Relaxed crystal structures

Li2SeCl6 (P42/mnm), relaxed in r2SCAN+rVV10:
{"group": "P4_2/mnm", "cell": {"a": 5.915, "c": 10.985}, "sites": [["Li", "4e", 0, 0, 0.3319], ["Se", "2a", 0, 0, 0], ["Cl", "4f", 0.2902, 0.2902, 0], ["Cl", "8j", 0.3053, 0.3053, 0.3376]]}

Li2SCl6 (P42/mnm), relaxed in r2SCAN+rVV10:
{"group": "P4_2/mnm", "cell": {"a": 5.848, "c": 10.771}, "sites": [["Li", "4e", 0, 0, 0.3317], ["S", "2a", 0, 0, 0], ["Cl", "4f", 0.283, 0.283, 0], ["Cl", "8j", 0.3083, 0.3083, 0.3418]]}

Cs2SeCl6 (P42/m), relaxed in r2SCAN+rVV10:
{"group": "P4_2/m", "cell": {"a": 8.332, "c": 9.485}, "sites": [["Cs", "2a", 0, 0, 0], ["Cs", "2f", 0.5, 0.5, 0.25], ["Se", "2c", 0, 0.5, 0], ["Cl", "4j", 0.2406, 0.6632, 0], ["Cl", "8k", 0.8843, 0.6675, 0.183]]}

Rb2PoCl6 (P42/m), relaxed in r2SCAN+rVV10:
{"group": "P4_2/m", "cell": {"a": 7.954, "c": 10.19}, "sites": [["Rb", "2a", 0, 0, 0], ["Rb", "2f", 0.5, 0.5, 0.25], ["Po", "2c", 0, 0.5, 0], ["Cl", "4j", 0.2784, 0.6761, 0], ["Cl", "8k", 0.8716, 0.693, 0.1819]]}

Rb2PoBr6 (P42/m), relaxed in r2SCAN+rVV10:
{"group": "P4_2/m", "cell": {"a": 8.239, "c": 10.865}, "sites": [["Rb", "2a", 0, 0, 0], ["Rb", "2f", 0.5, 0.5, 0.25], ["Po", "2c", 0, 0.5, 0], ["Br", "4j", 0.2857, 0.3192, 0], ["Br", "8k", 0.1307, 0.6967, 0.1827]]}

Rb2PoCl6 (P42/m), relaxed in r2SCAN:
{"group": "P4_2/m", "cell": {"a": 8.069, "c": 10.433}, "sites": [["Rb", "2a", 0, 0, 0], ["Rb", "2f", 0.5, 0.5, 0.25], ["Po", "2c", 0, 0.5, 0], ["Cl", "4j", 0.2742, 0.6749, 0], ["Cl", "8k", 0.872, 0.6908, 0.1771]]}

K2PoI6 (P42/m), relaxed in r2SCAN+rVV10:
{"group": "P4_2/m", "cell": {"a": 8.266, "c": 12.196}, "sites": [["K", "2a", 0, 0, 0], ["K", "2f", 0.5, 0.5, 0.25], ["Po", "2c", 0, 0.5, 0], ["I", "4j", 0.309, 0.3032, 0], ["I", "8k", 0.1436, 0.7121, 0.1766]]}

K2TeI6 (P42/m), relaxed in r2SCAN+rVV10:
{"group": "P4_2/m", "cell": {"a": 8.248, "c": 12.052}, "sites": [["K", "2a", 0, 0, 0], ["K", "2f", 0.5, 0.5, 0.25], ["Te", "2c", 0, 0.5, 0], ["I", "4j", 0.3046, 0.3072, 0], ["I", "8k", 0.1404, 0.7084, 0.1764]]}
